Relaxed structures: Fm-3m HfN(100) on P4/mmm FeNi(001)

5 cells of HfN(100) on 8 of FeNi(001), with [031] along [110]; the film is strained by −1.0% and −1.0% in the plane and +0.5% along its normal. The learned potential PET-MAD placed the film on the substrate, for up to three pairs of terminations. DFT then relaxed up to 6 Å on each side of the interface, with the rest of the substrate held and the rest of the film rigid, and the same atoms of each slab alone.

The interface (32 Fe, 30 Hf, 30 N and 32 Ni atoms), relaxed in r2SCAN+rVV10:
124
Lattice="4.9959 4.9959 0 -4.9959 4.9959 0 0 0 40.32" pbc="T T F"
Ni 0 0 6.809
Ni -2.498 2.498 6.809
Ni 0 2.498 6.809
Ni 2.498 2.498 6.809
Ni -2.498 4.996 6.809
Ni 0 4.996 6.809
Ni 2.498 4.996 6.809
Ni 0 7.494 6.809
Fe -1.249 1.249 8.577
Fe 1.249 1.249 8.577
Fe -3.747 3.747 8.577
Fe -1.249 3.747 8.577
Fe 1.249 3.747 8.577
Fe 3.747 3.747 8.577
Fe -1.249 6.245 8.577
Fe 1.249 6.245 8.577
Ni 0 0 10.344
Ni -2.498 2.498 10.344
Ni 0 2.498 10.344
Ni 2.498 2.498 10.344
Ni -2.498 4.996 10.344
Ni 0 4.996 10.344
Ni 2.498 4.996 10.344
Ni 0 7.494 10.344
Fe -1.249 1.249 12.112
Fe 1.249 1.249 12.112
Fe -3.747 3.747 12.112
Fe -1.249 3.747 12.112
Fe 1.249 3.747 12.112
Fe 3.747 3.747 12.112
Fe -1.249 6.245 12.112
Fe 1.249 6.245 12.112
Ni 0 0 13.88
Ni -2.498 2.498 13.88
Ni 0 2.498 13.88
Ni 2.498 2.498 13.88
Ni -2.498 4.996 13.88
Ni 0 4.996 13.88
Ni 2.498 4.996 13.88
Ni 0 7.494 13.88
Fe 1.229 1.244 15.64
Fe -1.264 3.718 15.647
Fe -1.254 6.254 15.64
Fe 1.273 3.759 15.65
Fe 3.734 6.211 15.653
Fe 1.256 6.278 15.659
Fe -1.226 8.74 15.662
Fe 1.236 8.749 15.662
Ni 0.004 5.025 17.334
Ni -0.034 2.435 17.356
Ni -2.547 5.005 17.376
Ni -2.476 7.491 17.413
Ni 2.55 4.995 17.451
Ni 0.016 7.545 17.489
Ni 2.471 7.475 17.498
Ni -0.007 9.964 17.604
Fe 1.164 3.57 18.94
Fe -1.286 3.948 18.963
Fe 1.227 5.979 19.146
Fe -1.2 6.392 19.113
Fe -1.117 1.543 19.349
Fe -3.615 6.061 19.259
Fe 3.54 3.981 19.526
Fe 1.237 8.442 19.525
Hf 1.255 3.155 21.511
Hf -1.706 4.214 21.534
Hf -0.679 7.142 21.608
Hf -4.73 5.171 21.671
Hf 2.284 6.153 21.683
N 3.272 4.129 21.832
N 1.305 8.184 21.828
N -0.743 2.172 21.868
N 0.302 5.152 21.932
N -2.733 6.176 21.868
N 1.28 3.161 23.987
Hf 3.269 4.147 24.043
N -1.72 4.165 23.982
N -4.721 5.163 23.975
Hf -2.715 6.165 24.047
N 2.281 6.162 23.983
N -0.716 7.161 23.982
Hf 1.285 8.167 24.041
Hf -0.716 2.177 24.052
Hf 0.277 5.155 24.064
Hf 1.277 3.164 26.311
Hf -1.717 4.165 26.31
N 3.277 4.163 26.347
Hf -4.715 5.163 26.296
Hf 2.277 6.162 26.297
Hf -0.723 7.159 26.304
N 1.278 8.16 26.347
N -0.721 2.165 26.356
N 0.279 5.162 26.368
N -2.719 6.162 26.355
Hf -0.721 2.165 28.603
N 1.278 3.164 28.603
N -1.72 4.163 28.603
Hf 3.276 4.163 28.603
N -4.717 5.162 28.603
Hf 0.278 5.162 28.603
Hf -2.719 6.162 28.603
N 2.277 6.162 28.603
N -0.721 7.161 28.603
Hf 1.278 8.16 28.603
N -0.719 2.163 30.877
Hf 1.278 3.163 30.861
Hf -1.72 4.162 30.861
N 3.278 4.162 30.877
Hf -4.717 5.161 30.861
N 0.28 5.161 30.877
N -2.717 6.16 30.877
Hf 2.277 6.16 30.861
Hf -0.721 7.159 30.861
N 1.28 8.158 30.877
Hf -0.718 2.164 33.026
Hf 3.279 4.163 33.026
Hf 0.281 5.162 33.026
Hf -2.716 6.161 33.026
Hf 1.281 8.159 33.026
N 1.281 3.163 33.239
N -1.716 4.162 33.239
N -4.714 5.161 33.239
N 2.28 6.16 33.239
N -0.717 7.159 33.239

The strained slab of Fm-3m HfN(100) alone (30 Hf and 30 N atoms), relaxed in r2SCAN+rVV10:
60
Lattice="4.9959 4.9959 0 -4.9959 4.9959 0 0 0 25.6" pbc="T T F"
N -0.803 2.662 7.095
N 3.194 4.66 7.095
N 0.196 5.659 7.095
N -2.801 6.658 7.095
N 1.195 8.657 7.095
Hf 0.196 0.663 7.232
Hf 1.195 3.661 7.232
Hf -1.802 4.66 7.232
Hf 2.195 6.658 7.232
Hf -0.803 7.658 7.232
N 0.196 0.664 9.331
N 1.195 3.661 9.331
N -1.802 4.66 9.331
N 2.195 6.659 9.331
N -0.803 7.658 9.331
Hf -0.803 2.662 9.464
Hf 3.194 4.66 9.464
Hf 0.196 5.66 9.464
Hf -2.801 6.659 9.464
Hf 1.195 8.657 9.464
Hf 0.196 0.664 11.618
Hf 1.196 3.662 11.618
Hf -1.802 4.661 11.618
Hf 2.195 6.659 11.618
Hf -0.803 7.658 11.618
N -0.803 2.662 11.729
N 3.194 4.661 11.729
N 0.196 5.66 11.73
N -2.801 6.659 11.729
N 1.196 8.657 11.729
N 0.197 0.664 13.928
Hf -0.803 2.663 13.928
N 1.196 3.662 13.928
N -1.802 4.661 13.928
Hf 3.194 4.661 13.928
Hf 0.197 5.66 13.928
Hf -2.801 6.659 13.928
N 2.195 6.659 13.928
N -0.803 7.659 13.928
Hf 1.196 8.658 13.928
Hf 0.197 0.663 16.186
N -0.801 2.661 16.202
Hf 1.196 3.66 16.186
Hf -1.802 4.66 16.186
N 3.196 4.659 16.202
N 0.198 5.659 16.202
N -2.799 6.658 16.202
Hf 2.195 6.658 16.186
Hf -0.803 7.657 16.186
N 1.198 8.656 16.202
Hf -0.8 2.662 18.352
Hf 3.197 4.66 18.352
Hf 0.199 5.66 18.352
Hf -2.798 6.659 18.352
Hf 1.199 8.657 18.352
N 0.2 0.663 18.564
N 1.199 3.66 18.564
N -1.798 4.66 18.564
N 2.198 6.658 18.564
N -0.799 7.657 18.564

The interface (32 Fe, 30 Hf, 30 N and 32 Ni atoms), relaxed in r2SCAN+rVV10:
124
Lattice="4.9959 4.9959 0 -4.9959 4.9959 0 0 0 40.32" pbc="T T F"
Fe -1.249 1.249 6.991
Fe 1.249 1.249 6.991
Fe -3.747 3.747 6.991
Fe -1.249 3.747 6.991
Fe 1.249 3.747 6.991
Fe 3.747 3.747 6.991
Fe -1.249 6.245 6.991
Fe 1.249 6.245 6.991
Ni 0 0 8.759
Ni -2.498 2.498 8.759
Ni 0 2.498 8.759
Ni 2.498 2.498 8.759
Ni -2.498 4.996 8.759
Ni 0 4.996 8.759
Ni 2.498 4.996 8.759
Ni 0 7.494 8.759
Fe -1.249 1.249 10.527
Fe 1.249 1.249 10.527
Fe -3.747 3.747 10.527
Fe -1.249 3.747 10.527
Fe 1.249 3.747 10.527
Fe 3.747 3.747 10.527
Fe -1.249 6.245 10.527
Fe 1.249 6.245 10.527
Ni 0 0 12.294
Ni -2.498 2.498 12.294
Ni 0 2.498 12.294
Ni 2.498 2.498 12.294
Ni -2.498 4.996 12.294
Ni 0 4.996 12.294
Ni 2.498 4.996 12.294
Ni 0 7.494 12.294
Fe -1.249 1.249 14.062
Fe 1.249 1.249 14.062
Fe -3.747 3.747 14.062
Fe -1.249 3.747 14.062
Fe 1.249 3.747 14.062
Fe 3.747 3.747 14.062
Fe -1.249 6.245 14.062
Fe 1.249 6.245 14.062
Ni -0.014 0.013 15.845
Ni 0.01 2.517 15.84
Ni 2.478 2.509 15.84
Ni -2.483 5.008 15.847
Ni 0.02 4.984 15.842
Ni 2.485 4.976 15.841
Ni -0.014 7.478 15.845
Ni 2.512 7.478 15.847
Fe 1.25 8.738 17.423
Fe 1.233 1.359 17.577
Fe 3.637 3.731 17.579
Fe -1.135 3.759 17.586
Fe 1.261 6.131 17.59
Fe -1.248 6.244 17.587
Fe 3.74 6.244 17.586
Fe 1.252 3.742 17.843
Ni -2.487 4.898 19.113
Ni -4.901 5.01 19.108
Ni 2.402 7.478 19.125
Ni -0.018 7.588 19.122
Ni -0.251 2.579 19.608
Ni 2.751 4.878 19.617
Ni 0.095 5.239 19.619
Ni -2.602 7.231 19.61
Hf 0.284 0.709 21.476
Hf 1.241 3.717 21.541
Hf -1.767 4.666 21.474
Hf 2.196 6.721 21.484
Hf -0.751 7.75 21.487
N -0.751 2.685 21.717
N 3.235 4.746 21.719
N 0.209 5.708 21.719
N -2.726 6.717 21.718
N 1.239 8.711 21.832
N 0.243 0.719 23.849
N 1.24 3.714 23.838
N -1.756 4.712 23.848
N 2.237 6.71 23.847
N -0.76 7.713 23.849
Hf -0.76 2.709 23.921
Hf 3.241 4.721 23.921
Hf 0.234 5.714 23.921
Hf -2.751 6.709 23.921
Hf 1.24 8.71 23.95
Hf 0.242 0.716 26.175
N -0.758 2.713 26.218
Hf 1.24 3.714 26.164
Hf -1.758 4.712 26.174
N 3.238 4.714 26.218
N 0.24 5.712 26.218
N -2.756 6.711 26.218
Hf 2.238 6.712 26.174
Hf -0.758 7.711 26.174
N 1.24 8.71 26.245
N 0.241 0.716 28.47
Hf -0.758 2.714 28.47
N 1.24 3.713 28.47
N -1.757 4.712 28.47
Hf 3.239 4.712 28.47
Hf 0.241 5.711 28.47
Hf -2.756 6.711 28.47
N 2.239 6.711 28.47
N -0.758 7.71 28.47
Hf 1.24 8.709 28.47
Hf 0.241 0.714 30.728
N -0.756 2.712 30.744
Hf 1.24 3.712 30.728
Hf -1.758 4.711 30.728
N 3.24 4.711 30.744
N 0.243 5.71 30.744
N -2.755 6.709 30.744
Hf 2.239 6.709 30.728
Hf -0.758 7.708 30.728
N 1.242 8.707 30.744
Hf -0.755 2.713 32.893
Hf 3.241 4.712 32.893
Hf 0.244 5.711 32.893
Hf -2.754 6.71 32.893
Hf 1.243 8.708 32.893
N 0.244 0.714 33.106
N 1.244 3.712 33.106
N -1.754 4.711 33.106
N 2.243 6.709 33.106
N -0.755 7.708 33.106
